Relaxed structures: amorphous Si72Ta28 oxynitride with 15% N

A learned potential made each cell by melting and quenching, and set its density. DFT then relaxed only the atoms.

A cell of the glass (N8O46Si19Ta8), relaxed in r2SCAN:
81
Lattice="10.6429 0 0 0 10.6429 0 0 0 10.6429" pbc="T T T"
O 9.371 6.935 0.089
Si 2.819 7.64 0.115
O 9.026 0.837 0.181
Ta 5.485 1.226 0.289
Si 10.306 10.411 0.336
N 5.147 5.151 0.597
Si 7.887 6.879 0.713
O 3.296 9.029 0.829
Si 6.568 4.246 0.86
O 1.282 3.03 1.197
O 6.024 2.728 1.341
O 2.884 6.58 1.338
O 5.498 10.334 1.309
N 7.68 5.364 1.588
N 10.596 9.409 1.679
O 7.912 8.102 1.83
Si 4.421 9.238 1.982
N 5.233 7.821 2.423
Ta 4.188 5.8 2.467
O 3.096 4.244 2.628
Si 1.909 3.162 2.681
N 9.892 6.196 3.15
Si 6.78 8.085 3.063
Ta 10.454 8.208 3.081
O 2.507 1.735 3.194
Si 8.244 5.624 3.189
O 3.811 10.096 3.213
O 5.628 4.826 3.471
O 0.712 3.632 3.659
O 7.378 6.832 3.914
O 6.957 9.484 3.921
O 1.438 7.986 4.041
Si 3.186 0.608 4.127
O 8.383 4.315 4.18
O 3.596 6.522 4.165
O 9.502 9.276 4.288
Ta 10.492 4.991 4.683
Si 8.165 9.978 4.904
O 8.332 0.985 4.976
O 4.327 1.257 5.102
Si 5.534 4.547 5.054
Si 2.353 7.03 5.058
O 2.126 10.54 5.128
O 1.47 5.677 5.322
O 4.059 3.921 5.471
N 6.33 3.107 5.718
O 9.748 6.652 5.7
Ta 8.238 2.688 5.799
O 5.987 5.805 5.916
Si 4.694 2.522 6.038
O 9.827 3.709 6.011
O 8.085 9.373 6.384
N 2.696 7.857 6.519
Ta 1.903 9.765 6.837
Ta 9.299 7.886 6.913
O 0.129 9.319 6.898
Si 6.226 6.537 7.318
O 5.289 7.857 7.362
O 7.748 6.966 7.528
O 8.324 2.192 7.645
O 4.247 2.295 7.576
O 2.063 0.847 7.729
Si 3.768 7.951 7.918
O 3.217 9.421 8.307
O 10.278 7.183 8.363
O 5.747 5.532 8.51
Si 3.079 1.76 8.58
O 2.132 2.842 9.333
N 3.874 7.132 9.492
Ta 8.474 2.209 9.568
O 6.764 1.099 9.674
O 10.009 9.365 9.741
O 10.214 2.921 9.768
Si 10.41 7.793 9.841
O 3.948 1.224 9.895
Si 5.302 6.228 9.928
O 7.504 3.674 10.211
O 6.671 7.119 10.311
O 1.305 7.677 10.259
Si 0.989 2.392 10.4
O 0.91 0.773 10.584

A cell of the glass (N8O46Si19Ta8), relaxed in r2SCAN:
81
Lattice="10.6429 0 0 0 10.6429 0 0 0 10.6429" pbc="T T T"
O 6.992 3.102 0.044
Si 6.659 9.155 0.014
Si 7.307 4.739 0.138
O 6.591 0.07 0.395
Si 2.321 8.546 0.413
O 8.871 4.664 0.53
Si 1.973 5.57 0.461
Ta 5.801 1.841 0.605
O 0.815 9.18 0.588
O 9.352 10.6 0.732
O 4.413 3.077 0.999
O 0.582 5.385 1.28
O 6.501 5.426 1.414
O 6.471 8.268 1.39
N 3.203 5.413 1.732
O 2.987 8.186 1.899
O 0.839 0.883 2.006
Si 3.524 3.794 2.146
O 2.058 3.075 2.231
Ta 9.712 4.644 2.252
Ta 10.073 10.311 2.495
Ta 6.664 6.899 2.623
O 9.546 8.48 2.636
O 3.54 0.942 2.68
N 6.206 1.651 2.677
Si 3.371 6.813 2.703
Si 2.015 1.574 2.835
O 8.653 3.105 2.785
N 8.603 6.043 2.88
O 4.905 6.831 3.291
O 8.74 0.624 3.421
Si 7.722 1.937 3.448
O 4.243 3.292 3.529
Si 4.733 1.704 3.553
Si 9.157 7.386 3.795
O 0.261 4.564 3.936
O 0.646 9.773 3.938
O 2.418 6.668 4.032
N 7.558 7.835 4.304
O 1.678 1.477 4.433
O 10.369 6.947 4.767
O 4.697 1.031 5.047
O 7.344 2.313 4.995
Si 1.333 0.015 5.085
Ta 1.216 5.686 5.063
O 5.499 9.256 5.472
O 2.746 9.959 5.543
O 2.51 4.355 5.698
Si 7.007 8.646 5.716
O 5.179 3.79 5.807
Si 4.312 10.3 5.892
O 0.137 0.224 6.19
Si 6.547 3.009 6.215
O 8.108 9.813 6.214
Si 3.778 3.922 6.617
O 7.475 4.219 6.752
O 10.178 8.426 6.755
Si 9.624 9.925 6.843
O 6.846 7.533 6.917
N 1.229 6.321 7.143
O 6.169 1.955 7.392
O 3.598 2.524 7.44
N 4.357 10.508 7.618
O 4.013 5.148 7.686
Ta 7.438 5.866 7.67
O 9.273 6.095 7.678
Si 10.491 7.156 7.684
Si 4.726 1.495 8.04
O 3.559 7.917 8.101
O 9.642 10.361 8.438
Ta 2.663 6.233 8.477
Si 4.159 9.248 8.822
O 10.551 7.78 9.176
N 6.926 5.547 9.378
O 5.58 8.838 9.511
O 4.82 1.498 9.635
O 2.179 4.724 9.719
Ta 9.839 9.361 10.018
O 8.105 8.635 10.101
O 3.18 9.585 10.112
N 2.283 7.046 10.309

A cell of the glass (N9O46Si21Ta7), relaxed in r2SCAN:
83
Lattice="10.7388 0 0 0 10.7388 0 0 0 10.7388" pbc="T T T"
O 9.852 0.689 0.131
O 7.975 7.725 0.316
Si 4.196 3.157 0.418
O 2.052 0.218 0.544
Si 9.594 7.631 0.493
O 3.688 8.948 0.53
O 4.204 1.612 0.955
O 10.029 9.089 1.058
O 10.169 6.559 1.538
Si 9.684 10.606 1.531
Si 2.979 0.871 1.751
O 3.743 3.946 1.792
O 8.137 0.023 2.018
Si 4.339 9.082 2.025
O 5.95 9.332 2.047
O 3.532 10.367 2.632
O 10.698 0.36 2.738
N 2.219 1.933 2.862
Si 6.932 10.273 3.013
Si 10.35 6.799 3.132
O 3.939 7.909 3.066
Si 3.023 3.474 3.206
O 9.209 7.884 3.49
Si 0.712 1.505 3.641
O 1.786 4.456 3.62
N 1.143 7.302 3.619
O 10.491 2.816 3.671
O 5.865 0.537 3.768
O 10.016 5.386 3.846
Si 0.303 4.226 4.246
O 4.045 3.547 4.482
Ta 2.622 7.811 4.459
N 7.585 9.773 4.501
Si 8.718 8.596 4.853
O 0.949 1.203 5.255
O 5.777 5.498 5.601
O 1.922 9.185 5.568
O 10.003 9.243 5.589
Ta 5.987 10.618 5.623
O 8.164 7.399 5.812
N 5.624 8.579 5.784
O 5.804 2.026 5.901
O 0.414 4.179 5.86
O 2.926 6.572 5.92
Ta 5.173 3.71 6.114
Ta 6.408 7.095 6.457
Si 0.575 9.209 6.483
O 4.217 10.677 6.522
Si 0.885 1.297 6.901
O 7.015 0.13 7.248
Si 10.683 3.943 7.385
N 3.707 4.214 7.441
O 0.597 10.524 7.421
O 0.553 7.95 7.499
N 10.365 2.257 7.609
Ta 3.412 6.119 7.645
N 2.416 1.722 7.685
O 9.549 5.062 7.734
O 6.279 3.936 7.795
Si 3.675 0.526 7.916
O 5.015 6.993 8.012
O 1.27 4.18 8.303
Si 2.625 3.274 8.41
O 7.602 7.014 8.377
Si 6.51 0.636 8.728
O 4.971 1.214 8.669
Si 8.798 5.907 8.904
O 2.145 6.586 8.934
O 3.154 10.1 8.933
Si 0.789 7.526 9.044
N 7.486 1.997 9.288
Si 6.758 3.625 9.309
Ta 9.477 1.904 9.462
O 6.492 9.954 9.586
O 7.812 4.855 9.689
N 10.031 6.937 9.677
Ta 6.583 8.006 9.84
O 3.073 3.274 9.969
O 1.286 8.714 10.029
O 9.897 3.409 10.159
Si 2.545 9.687 10.379
O 5.598 3.624 10.48
O 5.372 7.124 10.678

A cell of the glass (N8O46Si19Ta8), relaxed in r2SCAN:
81
Lattice="10.6429 0 0 0 10.6429 0 0 0 10.6429" pbc="T T T"
N 9.847 4.581 0.043
O 5.136 9.87 0.25
Ta 5.49 3.611 0.301
O 8.792 2.053 0.471
O 7.26 4.13 0.51
O 2.034 5.599 0.487
O 2.676 9.334 0.698
Si 6.495 9.162 0.81
Si 8.777 3.622 0.897
Ta 9.242 0.307 1.142
Si 1.866 1.808 1.113
O 2.181 3.316 1.569
O 5.86 7.855 1.638
O 3.06 0.904 1.691
N 7.482 10.216 1.665
O 0.446 1.321 1.772
O 4.983 3.029 1.932
Si 1.997 4.849 1.97
Si 2.84 10.019 2.215
O 8.969 3.801 2.52
O 3.237 5.5 2.77
O 0.662 4.989 2.868
Si 5.427 8.245 3.127
O 1.485 10.024 3.128
N 9.231 0.154 3.299
N 3.99 9.293 3.272
O 6.378 1.105 3.574
Si 10.152 4.076 3.595
Si 7.446 10.457 3.568
O 6.704 8.961 3.762
Ta 0.268 0.714 3.851
Ta 5.045 2.445 3.923
O 3.397 1.893 4.049
Si 4.136 5.606 4.139
O 0.066 2.658 4.161
O 5.201 4.425 4.159
N 4.761 7.189 4.332
O 9.581 5.05 4.834
Si 3.908 8.661 4.892
O 7.693 10.448 5.271
O 3.048 5.349 5.404
O 0.444 0.04 5.647
O 2.65 8.135 5.796
O 5.229 2.4 5.895
O 8.778 7.967 5.91
O 4.636 9.608 5.987
Ta 9.606 6.29 6.264
Si 8.061 9.44 6.435
O 0.743 6.543 6.489
Ta 2.705 6.538 6.773
Si 0.059 10.562 7.236
O 9.099 10.354 7.321
O 4.487 6.392 7.466
N 6.75 8.895 7.482
Si 5.242 9.728 7.493
Ta 4.968 2.362 7.703
O 5.636 0.618 7.789
O 5.872 4.095 7.829
O 0.613 1.293 7.884
O 3.098 2.334 7.898
O 9.444 5.367 7.867
O 0.593 9.286 8.132
Si 5.466 5.517 8.459
O 8.985 7.949 8.512
Si 1.624 2.281 8.645
O 4.065 9.355 8.613
O 1.052 3.78 8.658
O 2.261 6.065 8.66
O 6.791 6.405 8.677
Si 7.384 7.92 8.732
Si 10.273 8.634 9.343
Ta 0.117 5.337 9.352
O 5.329 2.258 9.75
O 0.278 7.226 9.83
N 4.552 5.061 9.904
Si 3.176 6.065 10.047
O 1.849 1.737 10.147
O 7.178 8.463 10.201
Si 3.877 9.089 10.248
O 3.866 7.478 10.256
N 9.872 9.781 10.515

A cell of the glass (N7O45Si19Ta7), relaxed in r2SCAN:
78
Lattice="10.5142 0 0 0 10.5142 0 0 0 10.5142" pbc="T T T"
Si 0.632 3.155 0.211
Si 2.006 5.606 0.177
O 1.789 7.211 0.352
O 9.858 2.308 0.667
Ta 8.519 8.618 0.702
O 8.443 0.033 0.877
O 4.809 9.104 0.899
Ta 6.373 3.48 1.067
O 1.812 2.853 1.327
Si 3.592 10.074 1.346
O 10.356 8.793 1.367
O 7.002 5.209 1.469
Si 8.928 1.378 1.621
O 2.733 5.148 1.603
O 4.55 3.244 1.671
Si 1.27 8.091 1.656
O 7.571 2.285 1.874
O 2.367 9.243 1.965
O 7.635 7.775 2.108
Si 3.002 3.631 2.156
O 4.149 0.58 2.486
Si 7.716 6.2 2.562
O 9.258 5.82 2.752
O 9.68 1.011 3.004
O 1.177 7.145 2.959
N 3.04 3.24 3.866
O 6.92 6.015 3.92
Ta 4.302 1.546 4.127
Ta 0.138 5.95 4.068
O 10.462 4.074 4.528
Si 9.682 0.585 4.579
N 6.036 1.769 4.699
O 8.793 9.742 4.776
O 0.696 0.206 5.068
O 2.223 5.597 5.12
O 4.767 6.459 5.102
Si 6.373 6.621 5.301
O 2.796 8.243 5.348
O 3.414 0.484 5.354
Si 2.408 3.898 5.365
N 9.023 1.87 5.525
N 10.002 6.827 5.476
O 6.718 8.197 5.474
Si 3.319 6.745 5.721
Si 7.261 1.642 5.908
Si 10.028 3.289 5.945
Si 7.831 9.252 6.014
Ta 1.986 9.786 6.12
O 7.17 0.116 6.545
N 1.227 3.225 6.487
O 3.586 3.838 6.524
O 7.029 5.742 6.482
O 9.052 4.103 6.928
Si 10.028 7.574 6.982
O 0.714 8.683 6.974
O 6.859 2.704 7.094
O 8.672 8.475 7.18
O 3.479 6.681 7.318
Ta 7.269 4.39 7.824
O 2.527 10.345 7.852
Ta 2.574 3.35 8.137
O 10.334 6.513 8.191
O 5.503 5.108 8.366
O 3.77 1.948 8.58
Si 4.217 6.035 8.628
O 4.897 9.915 8.913
Si 3.588 0.366 8.966
O 8.435 4.937 9.249
O 1.172 2.681 9.256
N 2.94 5.036 9.308
O 4.687 7.303 9.531
Si 9.763 5.806 9.554
O 6.553 3.258 9.844
Si 5.376 8.719 9.935
O 6.983 8.641 10.013
O 9.201 7.078 10.387
O 3.071 0.325 10.51
N 0.421 4.884 10.498

A cell of the glass (N8O46Si19Ta8), relaxed in r2SCAN:
81
Lattice="10.6429 0 0 0 10.6429 0 0 0 10.6429" pbc="T T T"
O 0.731 1.587 0.457
O 8.036 5.815 0.514
N 1.089 6.921 0.491
O 9.013 2.86 0.592
Ta 7.479 3.968 0.627
Si 0.464 10.639 0.798
O 3.673 3.35 0.949
Si 2.797 6.755 0.901
Ta 6.551 0.459 1
N 6.327 2.359 1.09
O 9.561 0.023 1.294
Si 10.465 2.653 1.341
O 0.358 4.179 1.291
O 3.493 8.091 1.474
Si 0.763 5.698 1.731
O 5.282 9.984 1.862
N 2.467 5.56 2.059
O 8.871 8.002 2.137
O 1.402 10.186 2.06
Si 3.235 4.092 2.341
Ta 7.576 6.635 2.27
O 5.884 7.468 2.308
N 7.091 4.599 2.447
Si 4.7 8.588 2.412
Si 9.243 0.435 2.853
N 7.547 0.55 2.887
N 10.308 1.924 2.953
O 10.489 6.137 2.973
O 2.225 3.053 3.068
O 4.52 4.345 3.266
Si 6.051 4.014 3.627
Si 0.957 9.776 3.584
N 9.891 9.833 3.811
Ta 9.787 7.771 3.922
O 1.129 8.209 3.932
O 4.188 8.802 3.935
O 6.12 2.492 4.116
O 8.149 6.657 4.07
Si 6.81 1.054 4.335
Ta 1.143 2.184 4.341
N 1.624 0.315 4.674
O 5.591 0.149 4.906
O 6.412 4.864 4.993
Si 4.696 9.515 5.303
O 7.957 1.214 5.503
O 10.569 2.571 5.737
O 2.439 3.135 5.748
O 9.644 7.758 5.922
O 5.688 8.479 6.059
O 3.435 9.897 6.281
Si 1.874 10.385 6.307
Ta 6.419 4.705 6.809
O 0.851 9.256 6.817
O 4.683 4.358 7.043
Si 8.035 1.678 7.051
O 7.514 3.22 7.174
O 1.488 0.999 7.277
Si 0.291 2.125 7.275
Si 10.108 8.516 7.271
O 6.877 6.447 7.362
Ta 2.755 3.767 7.473
Si 5.923 7.773 7.483
O 9.489 1.624 7.785
O 7.081 0.701 7.917
O 2.499 5.592 7.936
O 8.955 9.535 7.859
O 4.515 7.23 7.984
O 0.954 3.355 8.073
O 6.539 8.791 8.548
O 10.44 7.624 8.617
Si 7.612 9.989 8.656
O 3.669 2.743 8.763
Si 3.241 6.754 8.793
O 2.297 8.027 9.071
O 6.184 3.957 9.751
Si 0.837 8.013 9.816
O 0.607 9.578 10.24
O 7.627 10.366 10.243
O 5.043 0.762 10.312
Ta 4.851 2.622 10.329
O 3.666 6.2 10.27
